Relaxed structures: C2/c ZnSiO3(100) on P42/mnm MgF2(101)

1 cell of ZnSiO3(100) on 2 of MgF2(101), with [001] along [10-1]; the film is strained by +4.0% and +0.7% in the plane and −1.6% along its normal. The learned potential PET-MAD placed the film on the substrate, for up to three pairs of terminations. DFT then relaxed up to 6 Å on each side of the interface, with the rest of the substrate held and the rest of the film rigid, and the same atoms of each slab alone.

The strained slab of C2/c ZnSiO3(100) alone (48 O, 16 Si and 16 Zn atoms), relaxed in r2SCAN+rVV10:
80
Lattice="0 5.495 0 -9.1727 0 0 0 0 30.24" pbc="T T F"
Zn -6.764 0.825 6.96
Zn -4.705 3.572 6.958
O -3.317 2.479 7.248
O -8.152 5.227 7.247
O -6.42 2.656 7.318
O -5.047 5.404 7.317
O -0.942 1.486 7.41
O -1.355 4.234 7.408
Si -0.426 0.002 7.874
Si -1.871 2.75 7.874
Si -6.503 2.713 8.966
Si -4.963 5.46 8.965
O -5.946 1.211 9.397
O -5.521 3.959 9.4
O -0.439 0.04 9.531
O -1.858 2.79 9.53
O -3.532 0.19 9.634
O -7.935 2.937 9.633
Zn -0.166 1.762 10.613
Zn -2.126 4.513 10.612
Zn -3.18 1.791 10.657
Zn -8.288 4.535 10.659
O -7.923 0.626 11.681
O -3.535 3.376 11.689
O -1.899 0.714 11.752
O -0.392 3.453 11.755
O -5.933 2.356 11.921
O -5.528 5.103 11.932
Si -6.486 0.875 12.385
Si -4.976 3.62 12.387
Si -1.906 0.736 13.382
Si -0.398 3.481 13.385
O -0.946 1.998 13.849
O -1.358 4.746 13.837
O -6.504 0.925 14.017
O -4.975 3.65 14.021
O -3.349 1.017 14.059
O -8.137 3.789 14.07
Zn -3.614 2.634 15.115
Zn -6.73 2.659 15.108
Zn -7.854 5.406 15.116
Zn -4.742 5.382 15.119
O -8.118 1.53 16.169
O -4.963 1.621 16.213
O -3.334 4.253 16.16
O -6.494 4.389 16.208
O -1.347 0.543 16.381
O -0.941 3.29 16.393
Si -0.389 1.807 16.847
Si -1.899 4.557 16.845
Si -4.984 1.668 17.845
Si -6.492 4.418 17.843
O -5.532 0.185 18.309
O -5.945 2.933 18.298
O -0.389 1.838 18.482
O -3.55 1.976 18.53
O -1.917 4.607 18.477
O -7.935 4.699 18.52
Zn -8.283 0.766 19.593
Zn -2.184 0.792 19.565
Zn -3.198 3.532 19.612
Zn -0.135 3.525 19.615
O -7.913 2.368 20.623
O -3.548 5.135 20.631
O -5.488 1.44 20.747
O -1.886 2.431 20.669
O -0.341 5.185 20.742
O -5.958 4.184 20.809
Si -6.462 2.698 21.235
Si -4.994 5.429 21.275
Si -1.86 2.426 22.321
Si -0.446 5.132 22.392
O -1.397 0.924 22.789
O -0.882 3.621 22.767
O -5.156 0.06 22.9
O -6.391 2.613 22.882
O -3.235 2.884 22.989
O -8.273 5.181 23.244
Zn -7.084 0.947 23.26
Zn -4.572 1.795 23.298
